Relaxed structures: In0.5625Ga0.4375As0.6875Sb0.3125/In0.25Al0.5Ga0.25As0.1875Sb0.8125 on In0.6875Ga0.3125As(001)

Each layer is strained to the substrate's lattice, and an alloy is one quasirandom cell.

Bulk In0.25Al0.5Ga0.25As0.1875Sb0.8125, strained in its (001) plane (8 Al, 3 As, 4 Ga, 4 In and 13 Sb atoms), relaxed in r2SCAN+rVV10:
32
Lattice="8.4146 0 0 0 8.4146 0 0 0 12.6856" pbc="T T T"
Al 0.009 4.156 0.708
Ga 4.196 4.17 0.723
In 0.093 0.043 0.855
Ga 4.119 0.048 0.862
Sb 2.106 4.116 2.309
Sb 6.307 4.116 2.305
As 2.201 0.095 2.387
Sb 6.226 0.077 2.4
Al 2.122 2 3.901
In 2.124 6.397 3.922
Ga 6.295 2.103 4.018
In 6.3 6.291 4.025
Sb 0.034 2.046 5.535
Sb 4.173 2.071 5.563
Sb 0.032 6.367 5.741
Sb 4.18 6.361 5.763
Al 0.041 4.155 7.129
Al 4.171 4.163 7.142
Al 0.01 0.059 7.323
Ga 4.195 0.066 7.296
As 2.111 0.024 8.731
As 6.301 0.103 8.652
Sb 6.304 4.108 8.655
Sb 2.115 4.198 8.755
Al 2.123 1.999 10.213
Al 6.276 1.985 10.219
Al 2.132 6.427 10.208
In 6.283 6.412 10.228
Sb 8.412 2.121 11.735
Sb 4.19 2.049 11.849
Sb 0.096 6.28 11.856
Sb 4.114 6.368 11.963

A superlattice of the two layers (10 Al, 22 As, 17 Ga, 21 In and 26 Sb atoms), relaxed in r2SCAN:
96
Lattice="8.4146 0 0 0 8.4146 0 0 0 37.3775" pbc="T T T"
In 4.274 0.087 0.895
In 8.326 0.064 0.922
Ga 4.222 4.132 0.869
In 8.383 4.155 0.879
As 2.106 0.054 2.342
As 2.213 4.155 2.255
As 6.184 4.16 2.394
As 6.281 0.043 2.591
Ga 6.194 6.247 3.802
In 2.212 6.29 3.763
In 2.137 2.133 3.901
Ga 6.257 2.171 3.927
As 8.325 2.242 5.303
Sb 8.328 6.205 5.307
As 4.283 2.123 5.421
As 4.291 6.288 5.362
Ga 4.271 8.394 6.707
In 8.343 0.119 6.813
Ga 4.177 4.222 6.792
Ga 0.044 4.116 6.877
As 2.134 4.214 8.209
Sb 2.229 8.391 8.319
Sb 6.287 4.148 8.366
Sb 6.166 0.072 8.494
In 2.237 2.225 9.92
Ga 6.147 2.162 10.03
In 2.137 6.178 10
In 6.294 6.269 10.127
Sb 8.325 2.114 11.458
As 4.275 2.238 11.581
As 0.029 6.284 11.586
As 4.194 6.183 11.668
In 4.226 0.03 13.04
Ga 4.257 4.185 13.098
In 8.343 4.253 13.211
In 8.367 8.352 13.175
As 2.237 4.19 14.476
As 2.135 0.013 14.59
As 6.149 4.218 14.709
As 6.244 8.41 14.745
In 2.262 6.272 16.043
In 2.147 2.144 16.086
Ga 6.244 2.11 16.101
Ga 6.152 6.313 16.1
As 8.317 2.191 17.462
Sb 8.338 6.214 17.531
As 4.286 2.098 17.623
As 4.286 6.33 17.708
In 0.055 0.114 19.049
Al 8.369 4.061 19.021
Ga 4.262 4.178 19.002
Ga 4.196 0.047 19.054
As 2.218 0.099 20.532
Sb 2.121 4.111 20.524
Sb 6.306 4.09 20.649
Sb 6.242 0.093 20.674
Al 2.146 1.982 22.098
In 2.122 6.414 22.109
Ga 6.281 2.085 22.328
In 6.316 6.302 22.292
Sb 0.066 2.038 23.765
Sb 4.147 2.061 23.826
Sb 0.064 6.371 23.973
Sb 4.164 6.365 23.983
Al 0.059 4.153 25.354
Al 4.163 4.172 25.379
Ga 4.187 0.053 25.539
Al 0.021 0.059 25.555
As 6.307 0.098 26.873
Sb 6.315 4.11 26.875
As 2.109 0.019 26.964
Sb 2.114 4.198 26.999
Al 2.12 1.987 28.442
Al 6.284 1.98 28.439
Al 2.127 6.434 28.439
In 6.292 6.413 28.461
Sb 0.002 2.093 29.971
Sb 4.191 2.036 30.059
Sb 0.105 6.308 30.095
Sb 4.11 6.378 30.181
Al 0.026 4.158 31.582
Ga 4.182 4.166 31.596
In 0.102 0.045 31.832
Ga 4.115 0.052 31.782
Sb 6.308 4.124 33.13
Sb 2.108 4.108 33.198
Sb 6.202 0.073 33.343
As 2.23 0.094 33.362
Al 2.146 2.039 34.848
Ga 6.284 2.164 34.877
In 6.268 6.235 34.912
In 2.167 6.353 34.862
Sb 8.41 2.093 36.386
Sb 4.223 2.197 36.479
Sb 0.009 6.335 36.588
Sb 4.215 6.229 36.725
